Relaxed structures from a DFT study of these cases:
- the reaction [C4H7O]H* + RuO4 → [C4H7O]ORuO2(OH)* at a full inhibitor layer of butanal (bound by butanal → C4H8O*; 0.9 per nm²) on amorphous Si3N4 with 4.3 NH2 and 4.3 NH per nm²
- RuO4 adsorbed on a full inhibitor layer of butanal (bound by butanal → C4H8O*; 0.9 per nm²) on amorphous Si3N4 with 4.3 NH2 and 4.3 NH per nm²

They can include metastable forms and reference structures, such as a clean host or a free molecule. Learned potentials proposed many of the starting structures, and made any amorphous part.

A slab (C4H36N46O5RuSi31), relaxed in r2SCAN+rVV10 with the first 39 atoms held:
123
Lattice="10.7284 0 0 0.5929 10.8538 0 0 0 27.5" pbc="T T F"
H 2.188 4.547 6
H 5.754 2.33 6.18
H 10.494 4.261 6.169
H 3.997 7.335 6.398
H 6.981 8.052 6.417
H 3.483 2.948 6.589
H 6.258 10.457 6.727
H 5.228 4.859 6.786
Si 1.007 4.577 6.898
H 1.956 8.568 7.009
H 10.335 1.802 7.178
N 3.734 6.919 7.282
Si 5.192 1.868 7.478
N 3.711 2.662 7.536
N 8.811 6.255 7.483
H 2.967 10.382 7.474
N 5.474 0.144 7.553
H 8.732 0.884 7.605
H 11.187 8.916 7.608
N 0.959 6.191 7.706
Si 7.428 7.49 7.714
N 8.138 0.096 7.828
Si 4.791 5.75 7.882
Si 2.231 7.385 7.867
N 10.335 8.554 8.019
N 1.193 3.546 8.275
Si 10.277 6.88 8.401
N 3.258 10.443 8.433
Si 10.619 2.415 8.501
N 6.178 6.616 8.522
Si 6.697 0.455 8.707
N 6.376 2.136 8.839
Si 2.889 3.427 8.774
Si 9.291 9.658 8.783
Si 8.696 4.95 8.914
N 7.897 8.588 8.904
N 9.094 3.269 8.985
N 3.942 4.813 9.137
N 2.371 7.853 9.543
Si 2.24 0.797 9.614
N 0.528 1.123 9.603
Si 3.466 9.264 9.632
Si 7.498 3.03 9.836
N 9.803 5.979 9.796
N 7.271 4.742 9.882
N 3.075 2.258 9.993
N 4.98 8.671 9.963
Si 6.635 8.935 10.015
Si 6.397 6.186 10.205
N 7.131 10.541 10.319
N 9.722 10.461 10.339
Si 3.894 5.103 10.817
N 3.363 10.551 10.818
Si 10.557 0.227 11.019
Si 1.964 7.108 11.124
N 6.91 7.61 11.114
N 4.978 6.288 11.194
N 2.283 5.38 11.288
N 7.807 2.463 11.45
Si 10.031 5.776 11.463
Si 8.433 10.325 11.481
Si 3.673 2.471 11.607
N 4.647 3.813 11.576
Si 4.775 7.954 11.581
N 10.524 4.148 11.845
N 0.389 7.082 11.825
N 3.084 8.035 12.069
N 0.878 9.699 12.077
N 4.772 1.283 12.178
N 8.857 8.822 12.229
Si 4.389 10.744 12.243
N 10.515 1.408 12.296
Si 9.441 2.798 12.281
Si 1.458 4.293 12.39
Si 6.476 1.772 12.529
H 5.085 4.049 12.461
N 8.679 6.034 12.477
Si 7.837 7.502 12.537
N 2.25 2.756 12.569
Si 10.484 8.506 12.581
N 5.25 9.311 12.582
N 7.413 0.382 12.875
Si 2.319 9.342 12.975
Si 1.313 1.46 13.239
H 8.552 5.345 13.212
N 2.402 0.074 13.302
H 5.794 9.18 13.429
H 7.861 10.653 13.688
N 6.19 2.838 13.828
N 8.989 3.217 13.906
N 1.514 4.985 14.006
O 4.249 5.937 14.041
N 6.99 7.637 14.036
H 0.998 5.857 14.098
H 6.884 3.457 14.214
H 6.236 6.985 14.225
O 10.385 8.32 14.234
H 8.522 2.467 14.404
H 5.371 2.707 14.402
H 9.826 3.431 14.439
H 2.244 7.603 14.548
N 1.977 8.578 14.484
H 1.137 4.323 14.682
N 0.841 1.954 14.83
H 7.616 7.66 14.833
C 0.701 8.842 15.071
H 0.572 9.935 15.105
H 0.089 1.429 15.256
O 3.539 3.447 15.251
H 1.62 1.989 15.478
Ru 3.844 5.105 15.466
O 5.267 5.162 16.382
O 2.672 5.883 16.406
H 0.544 7.175 16.379
C 0.524 8.267 16.463
H 2.073 10.69 16.673
H 10.251 8.542 16.809
H 2.552 8.337 17.16
C 1.579 8.733 17.46
C 1.673 10.249 17.588
H 0.693 10.695 17.785
H 1.351 8.29 18.434
H 2.336 10.535 18.407

A slab (C4H36N46O5RuSi31), relaxed in r2SCAN+rVV10 with the first 39 atoms held:
123
Lattice="10.7284 0 0 0.5929 10.8538 0 0 0 27.5" pbc="T T F"
H 2.188 4.547 6
H 5.754 2.33 6.18
H 10.494 4.261 6.169
H 3.997 7.335 6.398
H 6.981 8.052 6.417
H 3.483 2.948 6.589
H 6.258 10.457 6.727
H 5.228 4.859 6.786
Si 1.007 4.577 6.898
H 1.956 8.568 7.009
H 10.335 1.802 7.178
N 3.734 6.919 7.282
Si 5.192 1.868 7.478
N 3.711 2.662 7.536
N 8.811 6.255 7.483
H 2.967 10.382 7.474
N 5.474 0.144 7.553
H 8.732 0.884 7.605
H 11.187 8.916 7.608
N 0.959 6.191 7.706
Si 7.428 7.49 7.714
N 8.138 0.096 7.828
Si 4.791 5.75 7.882
Si 2.231 7.385 7.867
N 10.335 8.554 8.019
N 1.193 3.546 8.275
Si 10.277 6.88 8.401
N 3.258 10.443 8.433
Si 10.619 2.415 8.501
N 6.178 6.616 8.522
Si 6.697 0.455 8.707
N 6.376 2.136 8.839
Si 2.889 3.427 8.774
Si 9.291 9.658 8.783
Si 8.696 4.95 8.914
N 7.897 8.588 8.904
N 9.094 3.269 8.985
N 3.942 4.813 9.137
N 2.371 7.853 9.543
Si 2.247 0.801 9.614
N 0.534 1.119 9.595
Si 3.466 9.259 9.63
Si 7.499 3.028 9.836
N 9.79 5.993 9.79
N 7.27 4.742 9.88
N 3.072 2.264 10.003
N 4.984 8.664 9.954
Si 6.639 8.938 10.016
Si 6.396 6.183 10.208
N 7.132 10.543 10.32
N 9.725 10.471 10.334
Si 3.888 5.094 10.823
N 3.384 10.549 10.812
Si 10.561 0.234 11.015
Si 1.969 7.095 11.126
N 6.9 7.613 11.122
N 4.976 6.281 11.194
N 2.279 5.366 11.301
N 7.808 2.465 11.45
Si 10.029 5.78 11.449
Si 8.441 10.332 11.479
Si 3.657 2.473 11.629
N 4.639 3.811 11.593
Si 4.786 7.947 11.58
N 10.508 4.146 11.776
N 0.393 7.081 11.814
N 3.095 8.031 12.061
N 0.89 9.703 12.071
N 4.775 1.288 12.19
N 8.876 8.825 12.208
Si 4.404 10.74 12.242
N 10.522 1.417 12.28
Si 9.455 2.801 12.264
Si 1.416 4.273 12.399
Si 6.483 1.776 12.533
H 5.083 4.044 12.478
N 8.683 6.042 12.472
Si 7.853 7.516 12.531
N 2.235 2.75 12.601
Si 10.498 8.505 12.578
N 5.261 9.306 12.576
N 7.417 0.383 12.874
Si 2.327 9.333 12.973
H 8.518 5.345 13.189
N 2.422 0.055 13.297
Si 1.307 1.42 13.271
H 5.845 9.193 13.399
H 7.898 10.663 13.7
N 6.216 2.868 13.823
N 9.074 3.246 13.902
N 1.213 4.846 14.016
N 7.032 7.688 14.039
H 6.998 3.362 14.232
H 0.807 5.753 14.203
O 4.357 6.037 14.204
H 6.259 7.062 14.227
O 10.388 8.3 14.225
H 9.834 3.789 14.306
H 2.245 7.544 14.45
H 8.826 2.487 14.524
H 5.48 2.651 14.478
N 1.987 8.526 14.458
H 1.874 4.557 14.72
H 7.673 7.672 14.825
N 0.843 1.535 14.913
C 0.721 8.752 15.09
H 0.278 2.304 15.235
H 0.596 9.835 15.225
H 1.587 1.344 15.569
O 3.77 3.757 15.663
Ru 4.47 5.303 15.734
O 6.099 5.217 16.188
H 0.828 6.985 16.287
C 0.593 8.05 16.426
H 10.274 8.103 16.741
O 3.626 6.246 16.856
H 2.53 8.626 17.142
C 1.496 8.648 17.495
H 1.234 9.704 17.629
H 1.671 6.865 18.709
C 1.383 7.912 18.823
H 11.088 7.938 19.203
H 2.032 8.354 19.581

A slab (C4H36N46O5RuSi31), relaxed in r2SCAN+rVV10 with the first 39 atoms held:
123
Lattice="10.7284 0 0 0.5929 10.8538 0 0 0 27.5" pbc="T T F"
H 2.188 4.547 6
H 5.754 2.33 6.18
H 10.494 4.261 6.169
H 3.997 7.335 6.398
H 6.981 8.052 6.417
H 3.483 2.948 6.589
H 6.258 10.457 6.727
H 5.228 4.859 6.786
Si 1.007 4.577 6.898
H 1.956 8.568 7.009
H 10.335 1.802 7.178
N 3.734 6.919 7.282
Si 5.192 1.868 7.478
N 3.711 2.662 7.536
N 8.811 6.255 7.483
H 2.967 10.382 7.474
N 5.474 0.144 7.553
H 8.732 0.884 7.605
H 11.187 8.916 7.608
N 0.959 6.191 7.706
Si 7.428 7.49 7.714
N 8.138 0.096 7.828
Si 4.791 5.75 7.882
Si 2.231 7.385 7.867
N 10.335 8.554 8.019
N 1.193 3.546 8.275
Si 10.277 6.88 8.401
N 3.258 10.443 8.433
Si 10.619 2.415 8.501
N 6.178 6.616 8.522
Si 6.697 0.455 8.707
N 6.376 2.136 8.839
Si 2.889 3.427 8.774
Si 9.291 9.658 8.783
Si 8.696 4.95 8.914
N 7.897 8.588 8.904
N 9.094 3.269 8.985
N 3.942 4.813 9.137
N 2.371 7.853 9.543
Si 2.242 0.798 9.614
N 0.53 1.124 9.601
Si 3.467 9.263 9.632
Si 7.498 3.029 9.835
N 9.802 5.981 9.796
N 7.271 4.742 9.881
N 3.074 2.26 9.995
N 4.981 8.67 9.96
Si 6.635 8.935 10.015
Si 6.396 6.185 10.205
N 7.13 10.541 10.318
N 9.721 10.468 10.337
Si 3.893 5.101 10.818
N 3.366 10.551 10.817
Si 10.557 0.231 11.016
Si 1.964 7.105 11.125
N 6.908 7.608 11.114
N 4.978 6.286 11.192
N 2.281 5.378 11.29
N 7.807 2.463 11.45
Si 10.031 5.777 11.462
Si 8.433 10.329 11.478
Si 3.67 2.471 11.611
N 4.646 3.812 11.578
Si 4.777 7.952 11.579
N 10.523 4.149 11.841
N 0.39 7.083 11.827
N 3.087 8.034 12.068
N 0.882 9.702 12.069
N 4.772 1.283 12.18
N 8.86 8.824 12.218
Si 4.392 10.742 12.241
N 10.515 1.409 12.294
Si 9.445 2.8 12.278
Si 1.456 4.293 12.4
Si 6.476 1.773 12.528
H 5.082 4.048 12.465
N 8.677 6.034 12.474
Si 7.841 7.506 12.533
N 2.249 2.754 12.579
Si 10.486 8.511 12.577
N 5.256 9.31 12.578
N 7.416 0.384 12.875
Si 2.319 9.339 12.971
Si 1.313 1.452 13.243
H 8.545 5.347 13.209
N 2.406 0.068 13.303
H 5.791 9.173 13.43
H 7.85 10.646 13.68
N 6.191 2.849 13.822
N 8.998 3.22 13.906
N 1.499 4.979 14.012
O 4.316 5.902 14.037
N 7.013 7.657 14.042
H 0.935 5.816 14.131
H 6.912 3.43 14.221
O 10.371 8.344 14.231
H 6.295 6.975 14.266
H 8.573 2.458 14.423
H 5.403 2.678 14.428
H 9.823 3.499 14.425
H 2.219 7.573 14.502
N 1.968 8.554 14.467
H 1.203 4.288 14.699
N 0.833 1.902 14.843
H 7.66 7.724 14.82
C 0.701 8.815 15.079
H 10.739 1.439 15.204
H 0.592 9.908 15.166
O 3.567 3.474 15.318
H 1.58 1.825 15.523
Ru 3.951 5.118 15.498
H 0.652 7.101 16.341
O 5.395 5.157 16.38
O 2.807 5.954 16.42
C 0.534 8.186 16.446
H 10.234 8.363 16.775
H 2.537 8.569 17.104
C 1.52 8.721 17.474
H 1.386 9.805 17.571
H 1.521 6.978 18.754
C 1.352 8.054 18.832
H 11.072 8.205 19.225
H 2.058 8.451 19.562

A slab (C4H36N46OSi31), relaxed in r2SCAN+rVV10 with the first 39 atoms held:
118
Lattice="10.7284 0 0 0.5929 10.8538 0 0 0 27.5" pbc="T T F"
H 2.188 4.547 6
H 5.754 2.33 6.18
H 10.494 4.261 6.169
H 3.997 7.335 6.398
H 6.981 8.052 6.417
H 3.483 2.948 6.589
H 6.258 10.457 6.727
H 5.228 4.859 6.786
Si 1.007 4.577 6.898
H 1.956 8.568 7.009
H 10.335 1.802 7.178
N 3.734 6.919 7.282
Si 5.192 1.868 7.478
N 3.711 2.662 7.536
N 8.811 6.255 7.483
H 2.967 10.382 7.474
N 5.474 0.144 7.553
H 8.732 0.884 7.605
H 11.187 8.916 7.608
N 0.959 6.191 7.706
Si 7.428 7.49 7.714
N 8.138 0.096 7.828
Si 4.791 5.75 7.882
Si 2.231 7.385 7.867
N 10.335 8.554 8.019
N 1.193 3.546 8.275
Si 10.277 6.88 8.401
N 3.258 10.443 8.433
Si 10.619 2.415 8.501
N 6.178 6.616 8.522
Si 6.697 0.455 8.707
N 6.376 2.136 8.839
Si 2.889 3.427 8.774
Si 9.291 9.658 8.783
Si 8.696 4.95 8.914
N 7.897 8.588 8.904
N 9.094 3.269 8.985
N 3.942 4.813 9.137
N 2.371 7.853 9.543
Si 2.238 0.797 9.615
N 0.525 1.12 9.599
Si 3.467 9.265 9.633
Si 7.499 3.029 9.833
N 9.8 5.983 9.794
N 7.273 4.74 9.885
N 3.065 2.262 10
N 4.98 8.67 9.959
Si 6.632 8.935 10.011
Si 6.396 6.183 10.203
N 7.13 10.541 10.32
N 9.721 10.459 10.341
Si 3.889 5.103 10.817
N 3.355 10.552 10.82
Si 10.558 0.227 11.016
Si 1.964 7.099 11.121
N 6.915 7.607 11.108
N 4.985 6.278 11.213
N 2.273 5.37 11.276
N 7.806 2.463 11.45
Si 10.034 5.774 11.457
Si 8.433 10.327 11.481
Si 3.655 2.471 11.618
N 4.632 3.811 11.584
Si 4.776 7.953 11.569
N 10.522 4.145 11.825
N 0.389 7.082 11.827
N 3.092 8.024 12.062
N 0.881 9.701 12.079
N 4.765 1.284 12.186
N 8.859 8.827 12.24
Si 4.388 10.739 12.239
N 10.513 1.408 12.291
Si 9.447 2.802 12.268
Si 1.45 4.297 12.412
Si 6.471 1.772 12.523
H 5.08 4.046 12.464
N 8.681 6.033 12.473
Si 7.843 7.503 12.526
N 2.247 2.753 12.609
Si 10.488 8.506 12.587
N 5.258 9.309 12.571
N 7.412 0.387 12.877
Si 2.324 9.328 12.966
Si 1.306 1.435 13.247
H 8.551 5.341 13.204
N 2.411 0.056 13.317
H 5.781 9.171 13.429
H 7.843 10.649 13.681
N 6.2 2.846 13.824
N 9.011 3.234 13.9
N 1.476 5.013 13.989
N 7.007 7.642 14.038
H 6.909 3.464 14.185
H 0.817 5.764 14.156
O 10.381 8.329 14.245
H 6.321 6.935 14.275
H 8.586 2.482 14.431
H 5.375 2.758 14.394
H 9.839 3.534 14.406
H 2.214 7.506 14.405
N 1.991 8.496 14.443
H 1.437 4.341 14.746
H 7.658 7.735 14.81
N 0.808 1.813 14.862
H 10.638 1.443 15.14
C 0.741 8.741 15.087
H 0.643 9.827 15.229
H 1.49 1.573 15.57
H 0.561 6.956 16.228
C 0.603 8.034 16.423
H 2.314 10.318 16.729
H 10.365 8.315 16.854
H 2.663 7.912 17.016
C 1.735 8.344 17.399
C 1.945 9.836 17.636
H 1.014 10.328 17.932
H 1.523 7.844 18.348
H 2.679 10.009 18.425

A slab (C4H36N46OSi31), relaxed in r2SCAN+rVV10 with the first 39 atoms held:
118
Lattice="10.7284 0 0 0.5929 10.8538 0 0 0 27.5" pbc="T T F"
H 2.188 4.547 6
H 5.754 2.33 6.18
H 10.494 4.261 6.169
H 3.997 7.335 6.398
H 6.981 8.052 6.417
H 3.483 2.948 6.589
H 6.258 10.457 6.727
H 5.228 4.859 6.786
Si 1.007 4.577 6.898
H 1.956 8.568 7.009
H 10.335 1.802 7.178
N 3.734 6.919 7.282
Si 5.192 1.868 7.478
N 3.711 2.662 7.536
N 8.811 6.255 7.483
H 2.967 10.382 7.474
N 5.474 0.144 7.553
H 8.732 0.884 7.605
H 11.187 8.916 7.608
N 0.959 6.191 7.706
Si 7.428 7.49 7.714
N 8.138 0.096 7.828
Si 4.791 5.75 7.882
Si 2.231 7.385 7.867
N 10.335 8.554 8.019
N 1.193 3.546 8.275
Si 10.277 6.88 8.401
N 3.258 10.443 8.433
Si 10.619 2.415 8.501
N 6.178 6.616 8.522
Si 6.697 0.455 8.707
N 6.376 2.136 8.839
Si 2.889 3.427 8.774
Si 9.291 9.658 8.783
Si 8.696 4.95 8.914
N 7.897 8.588 8.904
N 9.094 3.269 8.985
N 3.942 4.813 9.137
N 2.371 7.853 9.543
Si 2.237 0.797 9.615
N 0.524 1.119 9.599
Si 3.467 9.265 9.633
Si 7.499 3.03 9.833
N 9.8 5.983 9.792
N 7.272 4.74 9.884
N 3.063 2.263 10.001
N 4.98 8.67 9.961
Si 6.633 8.934 10.012
Si 6.396 6.183 10.203
N 7.131 10.54 10.32
N 9.722 10.455 10.343
Si 3.889 5.103 10.818
N 3.354 10.552 10.82
Si 10.558 0.226 11.017
Si 1.964 7.099 11.122
N 6.919 7.605 11.105
N 4.985 6.28 11.214
N 2.274 5.371 11.279
N 7.807 2.464 11.449
Si 10.034 5.774 11.454
Si 8.432 10.326 11.483
Si 3.654 2.472 11.619
N 4.632 3.812 11.586
Si 4.773 7.954 11.571
N 10.522 4.145 11.818
N 0.388 7.083 11.821
N 3.089 8.025 12.067
N 0.879 9.701 12.087
N 4.766 1.285 12.184
N 8.858 8.827 12.247
Si 4.39 10.739 12.236
N 10.514 1.411 12.288
Si 9.449 2.804 12.264
Si 1.448 4.297 12.411
Si 6.473 1.773 12.52
H 5.074 4.045 12.468
N 8.683 6.032 12.472
Si 7.843 7.5 12.526
N 2.246 2.754 12.61
Si 10.488 8.503 12.588
N 5.262 9.309 12.569
N 7.413 0.388 12.877
Si 2.323 9.331 12.972
Si 1.307 1.433 13.248
H 8.551 5.338 13.2
N 2.416 0.058 13.315
H 5.768 9.167 13.436
H 7.839 10.649 13.679
N 6.202 2.852 13.819
N 9.019 3.24 13.897
N 1.459 5.011 13.989
N 7.002 7.631 14.037
H 6.918 3.46 14.183
H 0.797 5.758 14.161
O 10.387 8.303 14.243
H 6.325 6.914 14.269
H 8.597 2.495 14.438
H 5.401 2.731 14.416
H 9.841 3.563 14.398
H 2.217 7.516 14.413
N 1.992 8.506 14.454
H 1.443 4.342 14.749
H 7.651 7.726 14.81
N 0.81 1.785 14.869
H 10.611 1.476 15.12
C 0.734 8.731 15.093
H 0.619 9.816 15.248
H 1.465 1.471 15.574
H 0.786 6.949 16.262
C 0.609 8.02 16.426
H 10.304 8.121 16.774
H 2.594 8.472 17.094
C 1.573 8.556 17.474
H 1.388 9.627 17.615
H 1.659 6.768 18.696
C 1.445 7.833 18.808
H 0.433 7.925 19.21
H 2.135 8.235 19.55

A slab (C4H36N46O5RuSi31), relaxed in r2SCAN+rVV10 with the first 39 atoms held:
123
Lattice="10.7284 0 0 0.5929 10.8538 0 0 0 27.5" pbc="T T F"
H 2.188 4.547 6
H 5.754 2.33 6.18
H 10.494 4.261 6.169
H 3.997 7.335 6.398
H 6.981 8.052 6.417
H 3.483 2.948 6.589
H 6.258 10.457 6.727
H 5.228 4.859 6.786
Si 1.007 4.577 6.898
H 1.956 8.568 7.009
H 10.335 1.802 7.178
N 3.734 6.919 7.282
Si 5.192 1.868 7.478
N 3.711 2.662 7.536
N 8.811 6.255 7.483
H 2.967 10.382 7.474
N 5.474 0.144 7.553
H 8.732 0.884 7.605
H 11.187 8.916 7.608
N 0.959 6.191 7.706
Si 7.428 7.49 7.714
N 8.138 0.096 7.828
Si 4.791 5.75 7.882
Si 2.231 7.385 7.867
N 10.335 8.554 8.019
N 1.193 3.546 8.275
Si 10.277 6.88 8.401
N 3.258 10.443 8.433
Si 10.619 2.415 8.501
N 6.178 6.616 8.522
Si 6.697 0.455 8.707
N 6.376 2.136 8.839
Si 2.889 3.427 8.774
Si 9.291 9.658 8.783
Si 8.696 4.95 8.914
N 7.897 8.588 8.904
N 9.094 3.269 8.985
N 3.942 4.813 9.137
N 2.371 7.853 9.543
Si 2.227 0.797 9.614
N 0.512 1.112 9.6
Si 3.468 9.267 9.635
Si 7.502 3.029 9.834
N 9.8 5.98 9.792
N 7.268 4.736 9.876
N 3.067 2.255 9.989
N 4.978 8.678 9.996
Si 6.639 8.92 10.019
Si 6.4 6.18 10.199
N 7.127 10.534 10.326
N 9.715 10.417 10.369
Si 3.892 5.11 10.818
N 3.335 10.552 10.824
Si 10.542 0.232 11.026
Si 1.959 7.1 11.121
N 6.973 7.577 11.068
N 4.987 6.289 11.214
N 2.272 5.378 11.269
N 7.813 2.466 11.449
Si 10.029 5.757 11.452
Si 8.408 10.321 11.509
Si 3.653 2.465 11.608
N 4.618 3.815 11.591
Si 4.75 7.95 11.598
N 10.535 4.137 11.804
N 11.101 7.085 11.808
N 3.067 8.028 12.101
N 0.853 9.694 12.106
N 4.768 1.284 12.175
Si 4.391 10.736 12.227
N 10.512 1.403 12.299
Si 9.459 2.802 12.279
N 8.807 8.829 12.329
Si 1.458 4.274 12.39
Si 6.476 1.785 12.524
H 5.078 4.027 12.472
N 8.673 6.003 12.467
Si 7.807 7.457 12.536
Si 10.454 8.494 12.542
N 2.23 2.719 12.569
N 5.287 9.309 12.568
N 7.406 0.4 12.888
Si 2.281 9.339 12.99
H 8.606 5.344 13.235
N 2.433 0.027 13.33
Si 1.314 1.417 13.274
H 5.574 9.137 13.522
H 7.897 10.713 13.738
N 6.208 2.901 13.796
N 9.073 3.268 13.908
N 1.45 4.96 13.971
N 6.867 7.413 13.983
H 1.635 5.95 14.058
H 7.006 3.383 14.187
O 10.389 8.294 14.221
H 9.845 3.774 14.334
H 6.64 6.495 14.339
H 8.772 2.533 14.54
H 5.494 2.686 14.475
N 1.907 8.532 14.511
H 1.914 4.426 14.692
H 7.118 8.024 14.75
N 0.917 1.731 14.907
H 9.056 8.898 14.964
H 2.695 8.373 15.124
H 10.675 1.833 15.163
C 0.666 8.493 15.162
H 1.371 1.104 15.557
O 8.479 9.383 15.61
H 0.583 6.463 15.788
O 11.197 9.815 15.799
O 8.807 1.189 16.116
C 0.545 7.446 16.263
Ru 9.633 10.449 16.636
H 10.267 7.546 16.685
H 2.585 7.42 16.971
C 1.575 7.557 17.377
H 1.543 8.56 17.809
H 1.38 5.503 18.051
O 9.686 9.891 18.215
C 1.334 6.514 18.461
H 11.075 6.647 18.909
H 2.075 6.589 19.257
